Relaxed structures: Im-3m Na(110) on P42/mnm RuO2(100)

9 cells of Na(110) on 8 of RuO2(100), with [1-1-1] along [01-1]; the film is strained by +0.7% and −0.9% in the plane and +0.1% along its normal. The learned potential PET-MAD placed the film on the substrate, for up to three pairs of terminations. DFT then relaxed up to 6 Å on each side of the interface, with the rest of the substrate held and the rest of the film rigid, and the same atoms of each slab alone.

The interface (Na36O96Ru48), relaxed in r2SCAN+rVV10:
180
Lattice="6.2205 8.9371 0 -6.2205 8.9371 0 0 0 38.4" pbc="T T F"
O -0.001 1.589 7.492
O -3.111 6.058 7.492
O -0.001 6.058 7.492
O 3.109 6.058 7.492
O -3.111 10.526 7.492
O -0.001 10.526 7.492
O 3.109 10.526 7.492
O -0.001 14.995 7.492
Ru -1.556 6.625 8.42
Ru 1.554 6.625 8.42
Ru -4.666 11.094 8.42
Ru -1.556 11.094 8.42
Ru 1.554 11.094 8.42
Ru 4.665 11.094 8.42
Ru -1.556 15.562 8.42
Ru 1.554 15.563 8.42
O 0.001 3.132 9.265
O -3.109 7.601 9.265
O 0.001 7.601 9.265
O 3.112 7.601 9.265
O -3.109 12.069 9.265
O 0.001 12.069 9.265
O 3.112 12.069 9.265
O 0.001 16.538 9.265
O -1.555 5.34 9.792
O 1.555 5.34 9.792
O -4.665 9.808 9.792
O -1.555 9.808 9.792
O 1.555 9.808 9.792
O 4.666 9.808 9.792
O -1.555 14.277 9.792
O 1.555 14.277 9.792
Ru 0 0.006 10.661
Ru -3.11 4.475 10.661
Ru 0 4.475 10.661
Ru 3.11 4.475 10.661
Ru -3.11 8.943 10.661
Ru 0 8.943 10.661
Ru 3.11 8.943 10.661
Ru 0 13.412 10.661
O -1.554 3.604 11.53
O 1.556 3.604 11.53
O -4.665 8.073 11.53
O -1.555 8.073 11.53
O 1.556 8.073 11.53
O 4.666 8.073 11.53
O -1.554 12.541 11.53
O 1.556 12.541 11.53
O 0.001 1.369 12.04
O -3.11 5.838 12.04
O 0.001 5.838 12.04
O 3.111 5.838 12.04
O -3.11 10.306 12.04
O 0.001 10.306 12.04
O 3.111 10.306 12.04
O 0.001 14.775 12.04
Ru -1.555 2.234 12.904
Ru 1.555 2.234 12.904
Ru -4.665 6.703 12.904
Ru -1.555 6.703 12.904
Ru 1.555 6.703 12.904
Ru 4.665 6.703 12.904
Ru -1.555 11.171 12.904
Ru 1.555 11.171 12.904
O 0 3.104 13.774
O -3.11 7.572 13.774
O 0 7.572 13.774
O 3.11 7.572 13.774
O -3.11 12.041 13.774
O 0 12.041 13.774
O 3.11 12.041 13.774
O 0 16.509 13.774
O -1.555 5.338 14.269
O 1.555 5.338 14.269
O -4.665 9.807 14.269
O -1.555 9.806 14.269
O 1.555 9.806 14.269
O 4.665 9.806 14.269
O -1.555 14.275 14.269
O 1.555 14.275 14.269
Ru -0.006 0.021 15.126
Ru 0.003 4.452 15.145
Ru 0.002 8.943 15.13
Ru 3.108 8.948 15.132
Ru -3.107 8.955 15.124
Ru -3.115 13.39 15.142
Ru -0.004 13.394 15.13
Ru 3.118 13.391 15.131
O -1.541 3.593 16.046
O -4.667 8.114 15.963
O -1.548 8.086 16.001
O 1.556 8.091 16.005
O 4.659 8.09 15.994
O -1.567 12.532 16.03
O 1.558 12.546 16.006
O 1.551 3.593 16.051
O -3.103 5.868 16.43
O 0 14.806 16.428
O -0.012 1.356 16.549
O 0.012 5.846 16.486
O 3.109 5.849 16.48
O -3.127 10.296 16.531
O -0.002 10.317 16.5
O 3.11 10.315 16.519
Ru -4.659 6.749 17.279
Ru -1.558 6.705 17.346
Ru 4.676 6.718 17.34
Ru 1.542 2.214 17.435
Ru 1.568 6.716 17.359
Ru -1.561 11.159 17.413
Ru 1.548 11.194 17.378
Ru 4.659 11.168 17.436
O -3.125 7.552 18.192
O 3.142 7.552 18.24
O 0.012 16.498 18.178
O -0.015 7.53 18.255
O -0.028 12.027 18.259
O 3.121 12.015 18.303
O -3.103 11.984 18.358
O -0.006 3.044 18.452
O 1.57 14.264 18.546
O -1.595 5.287 18.685
O 1.577 5.338 18.699
O 1.507 9.848 18.736
O -1.509 14.223 18.679
O -4.688 9.723 18.776
O -1.535 9.739 18.787
O 4.58 9.75 18.848
Ru 0.119 13.456 19.509
Ru -0.007 4.595 19.599
Ru -3.096 8.794 19.59
Ru 0.046 8.866 19.585
Ru 2.919 8.856 19.612
Ru -3.058 13.442 19.578
Ru 3.012 13.457 19.558
Ru -0.085 17.699 19.616
Na 1.445 2.176 20.491
O -4.691 8.157 20.682
O -1.558 8.185 20.675
O 4.571 8.187 20.739
O -1.61 4.218 20.839
O -1.424 13.008 20.771
Na 4.269 10.981 20.871
O 1.655 4.334 20.99
O 1.481 8.751 21.039
O 1.521 13.717 20.954
Na -3.075 6.641 21.509
Na -0.04 15.602 21.542
Na 2.789 6.979 21.686
Na 0.431 11.82 21.748
Na -0.246 8.328 22.447
Na -2.843 12.647 22.428
Na -0.081 4.522 22.482
Na 4.693 8.631 24.754
Na 3.288 12.688 24.775
Na -4.273 7.728 25.036
Na -0.229 13.667 25.103
Na 0.638 2.564 25.212
Na 2.497 5.743 25.241
Na 1.354 9.691 25.197
Na -2.046 10.543 25.159
Na -0.895 6.649 25.362
Na -0.146 4.676 28.035
Na -3.601 5.669 28.035
Na 1.928 7.655 28.035
Na -1.528 8.648 28.035
Na -4.984 9.641 28.035
Na 4.001 10.634 28.035
Na 0.546 11.627 28.035
Na -2.91 12.62 28.035
Na -0.837 15.599 28.035
Na 0.546 2.694 30.992
Na 2.619 5.673 30.992
Na -0.836 6.666 30.992
Na -4.292 7.659 30.992
Na 4.693 8.652 30.992
Na 1.237 9.645 30.992
Na -2.219 10.638 30.992
Na 3.31 12.624 30.992
Na -0.145 13.617 30.992

The strained slab of Im-3m Na(110) alone (Na36), relaxed in r2SCAN+rVV10:
36
Lattice="6.2205 8.9371 0 -6.2205 8.9371 0 0 0 22.4" pbc="T T F"
Na -0.159 4.699 6.792
Na -3.642 5.699 6.777
Na 1.897 7.692 6.787
Na -1.579 8.627 6.798
Na -5.033 9.682 6.81
Na 3.954 10.628 6.798
Na 0.515 11.615 6.77
Na -2.977 12.654 6.766
Na -0.878 15.618 6.799
Na 0.554 2.706 9.729
Na 2.572 5.702 9.732
Na -0.871 6.651 9.743
Na -4.36 7.699 9.709
Na 4.639 8.685 9.696
Na 1.179 9.664 9.739
Na -2.241 10.67 9.694
Na 3.251 12.682 9.744
Na -0.163 13.631 9.78
Na -0.171 4.699 12.697
Na -3.627 5.692 12.697
Na 1.903 7.678 12.697
Na -1.553 8.671 12.697
Na -5.009 9.664 12.697
Na 3.976 10.657 12.697
Na 0.52 11.65 12.697
Na -2.935 12.643 12.697
Na -0.862 15.622 12.697
Na 0.521 2.717 15.655
Na 2.594 5.696 15.655
Na -0.862 6.689 15.655
Na -4.318 7.682 15.655
Na 4.668 8.675 15.655
Na 1.212 9.668 15.655
Na -2.244 10.661 15.655
Na 3.285 12.647 15.655
Na -0.171 13.64 15.655
